Relaxed crystal structures

MnO2 (P-3m1), relaxed in r2SCAN+U+rVV10:
{"group": "P-3m1", "cell": {"a": 2.862, "c": 4.427}, "sites": [["Mn", "1a", 0, 0, 0], ["O", "2d", "1/3", "2/3", 0.2139]]}

MnO(OH) (Cc), relaxed in r2SCAN+U+rVV10:
{"group": "Cc", "cell": {"a": 9.103, "b": 3.156, "c": 5.157, "beta": 97.51}, "sites": [["Mn", "4a", 0, 0.747, 0], ["O", "4a", 0.1177, 0.3141, 0.2093], ["H", "4a", 0.2314, 0.3338, 0.2456], ["O", "4a", 0.3964, 0.3189, 0.2963]]}

Mn3O(OH)5 (P1), relaxed in r2SCAN+U+rVV10:
{"group": "P1", "cell": {"a": 5.535, "b": 5.629, "c": 4.531, "alpha": 91.22, "beta": 85.62, "gamma": 120.88}, "sites": [["Mn", "1a", 0, 0, 0], ["Mn", "1a", 0.3101, 0.6748, -0.0151], ["Mn", "1a", 0.6426, 0.324, -0.0052], ["O", "1a", 0.2645, -0.0041, 0.2199], ["O", "1a", -0.034, 0.3334, 0.2357], ["O", "1a", 0.6573, 0.684, 0.2129], ["O", "1a", 0.7043, -0.0001, 0.7736], ["O", "1a", 0.0055, 0.6727, 0.7199], ["O", "1a", 0.3109, 0.3101, 0.7505], ["H", "1a", -0.0135, 0.4105, 0.4331], ["H", "1a", 0.6604, 0.6624, 0.4238], ["H", "1a", 0.7459, 0.0423, 0.5628], ["H", "1a", 0.091, 0.7806, 0.5322], ["H", "1a", 0.2987, 0.2416, 0.548]]}

Mn2O(OH)3 (C2/m), relaxed in r2SCAN+U+rVV10:
{"group": "C2/m", "cell": {"a": 11.032, "b": 6.328, "c": 4.455, "beta": 82.28}, "sites": [["Mn", "2a", 0, 0, 0], ["Mn", "2b", 0, 0.5, 0], ["Mn", "4e", 0.25, 0.25, 0], ["O", "4i", 0.132, 0, 0.231], ["O", "8j", 0.9143, 0.2211, 0.2455], ["O", "4i", 0.6527, 0, 0.2298], ["H", "8j", 0.9007, 0.1627, 0.456], ["H", "4i", 0.6393, 0, 0.4478]]}

MnO(OH) (Cc), relaxed in r2SCAN+U+rVV10:
{"group": "Cc", "cell": {"a": 3.097, "b": 12.375, "c": 3.85, "beta": 90.19}, "sites": [["Mn", "4a", 0.5, 0.1765, 0.25], ["O", "4a", 0.072, 0.2904, 0.2492], ["O", "4a", 0.9572, 0.0713, 0.2442], ["H", "4a", 0.9491, 0.019, 0.4421]]}

MnO(OH) (Pna21), relaxed in r2SCAN+U+rVV10:
{"group": "Pna2_1", "cell": {"a": 12.373, "b": 3.098, "c": 3.848}, "sites": [["Mn", "4a", 0.1765, 0.559, 0.25], ["O", "4a", 0.2905, 0.1308, 0.2492], ["O", "4a", 0.0713, 0.0161, 0.2439], ["H", "4a", 0.0189, 0.0035, 0.4417]]}

MnO(OH) (P1), relaxed in r2SCAN+U+rVV10:
{"group": "P1", "cell": {"a": 5.044, "b": 5.089, "c": 6.161, "alpha": 98.55, "beta": 98.4, "gamma": 105.98}, "sites": [["Mn", "1a", 0.963, 0.963, 0.852], ["Mn", "1a", 0.4557, 0.4735, 0.8453], ["Mn", "1a", 0.0306, 0.5325, 0.1277], ["Mn", "1a", 0.5302, 0.0455, 0.1346], ["O", "1a", 0.2938, 0.3288, 0.0843], ["O", "1a", 0.2467, 0.781, 0.8979], ["O", "1a", 0.7756, 0.7509, 0.0607], ["O", "1a", 0.7411, 0.216, 0.9181], ["O", "1a", 0.6328, 0.632, 0.6189], ["O", "1a", 0.8225, 0.3112, 0.3602], ["O", "1a", 0.156, 0.17, 0.6418], ["O", "1a", 0.3261, 0.8485, 0.34], ["H", "1a", 0.5125, 0.7024, 0.5153], ["H", "1a", 0.7426, 0.4314, 0.4599], ["H", "1a", 0.024, 0.2296, 0.5325], ["H", "1a", 0.2628, 0.9684, 0.4511]]}

MnO(OH) (P1), relaxed in PBE+U:
{"group": "P1", "cell": {"a": 5.13, "b": 5.183, "c": 6.341, "alpha": 98.51, "beta": 98.38, "gamma": 105.94}, "sites": [["Mn", "1a", 0.963, 0.963, 0.852], ["Mn", "1a", 0.4533, 0.4743, 0.842], ["Mn", "1a", 0.0303, 0.5321, 0.126], ["Mn", "1a", 0.5299, 0.0478, 0.1361], ["O", "1a", 0.2927, 0.3295, 0.0766], ["O", "1a", 0.249, 0.7851, 0.9033], ["O", "1a", 0.7746, 0.7481, 0.0536], ["O", "1a", 0.7429, 0.2161, 0.9238], ["O", "1a", 0.6326, 0.6313, 0.6192], ["O", "1a", 0.8221, 0.312, 0.359], ["O", "1a", 0.1538, 0.1689, 0.6415], ["O", "1a", 0.3257, 0.8471, 0.3379], ["H", "1a", 0.5138, 0.7024, 0.5189], ["H", "1a", 0.7423, 0.4303, 0.4559], ["H", "1a", 0.0231, 0.2282, 0.5356], ["H", "1a", 0.2602, 0.9646, 0.4449]]}

MnFeO2(OH)2 (P1), relaxed in r2SCAN+U+rVV10:
{"group": "P1", "cell": {"a": 5.061, "b": 5.105, "c": 6.157, "alpha": 98.27, "beta": 98.13, "gamma": 107.81}, "sites": [["Mn", "1a", 0.963, 0.963, 0.852], ["Fe", "1a", 0.4646, 0.4627, 0.8545], ["Mn", "1a", 0.0349, 0.5338, 0.1392], ["Fe", "1a", 0.5346, 0.0333, 0.1365], ["O", "1a", 0.2665, 0.2412, 0.073], ["O", "1a", 0.2278, 0.7024, 0.9176], ["O", "1a", 0.7715, 0.7934, 0.0747], ["O", "1a", 0.7323, 0.254, 0.9168], ["O", "1a", 0.6666, 0.6664, 0.6339], ["O", "1a", 0.8471, 0.3462, 0.3585], ["O", "1a", 0.1557, 0.1454, 0.6319], ["O", "1a", 0.3363, 0.8269, 0.3578], ["H", "1a", 0.5433, 0.7321, 0.5281], ["H", "1a", 0.7835, 0.4705, 0.4643], ["H", "1a", 0.0354, 0.2158, 0.5286], ["H", "1a", 0.2621, 0.944, 0.4614]]}
